Computed properties of AuGa3As2Se2 (P-4m2)

This crystal was built from CuGa3As2Se2 (P-4m2; itself a constructed crystal) by replacing Cu by Au.

Method
Structure relaxed by r2SCAN in our DFT code. Relaxed separately: the hybrid HSE06 (our DFT code), PBEsol (our DFT code) and the machine-learned potential MACE-MPA-0.

Computing times, on virtual CPUs of a shared AMD EPYC server
Method | k-points | One run
r2SCAN (our DFT code) | 6×6×2 | 51 s on 1 CPU
r2SCAN (GPAW) | 6×6×2 | not given
PBEsol (our DFT code) | 6×6×2 | 32 s on 1 CPU
SCAN (VASP) | 6×6×2 | not given
TM (VASP) | 6×6×2 | not given
HSE06 (our DFT code) | 5×5×2 | 50 s on 2 CPUs
r2SCAN0 (our DFT code) | 5×5×2 | 80 s on 2 CPUs
MACE-MPA-0 | n/a | under 1 s on 1 CPU
One run is the wall time to compute the 8-atom cell from scratch, at fixed geometry with those k-points, plus any analysis of its bands, orbitals and charges, which differs between methods. Semilocal runs correct the energies, forces and stresses of HSE06 (our DFT code) and r2SCAN0 (our DFT code) for a coarse k-mesh, and a single run's time leaves them out.

A machine-learned potential finds that this structure, once disturbed, distorts and gains at least 26 meV per atom. The HSE06 k-mesh is coarse, which can put its gap about 0.1 eV off.

Properties
Property | r2SCAN | HSE06 | PBEsol | MACE-MPA-0
Band gap (eV) | 0.00 | 0.36 | 0.00 | n/a
Formation energy (eV/atom) | −0.401 | −0.427 | −0.285 | −0.335
Volume per atom (Å³) | 23.74 | 23.81 | 23.50 | 24.76
Harmonic-mean electron mass (m_e) | n/a | 0.042 | n/a | n/a
Harmonic-mean hole mass (m_e) | n/a | 0.10 | n/a | n/a
Highest TO phonon at Γ (cm⁻¹) | n/a | n/a | 264 | 245

It has no band gap in r2SCAN. r2SCAN0 typically makes a semiconductor's gap 0.7 eV too wide. The hybrid r2SCAN0 in our DFT code disagrees on the band gap, giving 1.34 eV.

Stability
At 0 K, r2SCAN finds a vibration that is very soft or unstable.

Structure
data_AuGa3As2Se2
_symmetry_space_group_name_H-M 'P-4m2'
_symmetry_Int_Tables_number 115
_cell_length_a 4.009
_cell_length_b 4.009
_cell_length_c 11.815
_cell_angle_alpha 90
_cell_angle_beta 90
_cell_angle_gamma 90
loop_
_atom_site_label
_atom_site_fract_x
_atom_site_fract_y
_atom_site_fract_z
Au1 0 0 0
Ga1 0 0 0.5
Ga2 0.5 0.5 0.2612
As1 0 0.5 0.38
Se1 0.5 0 0.1403

Au has 4 Se at 2.60 Å.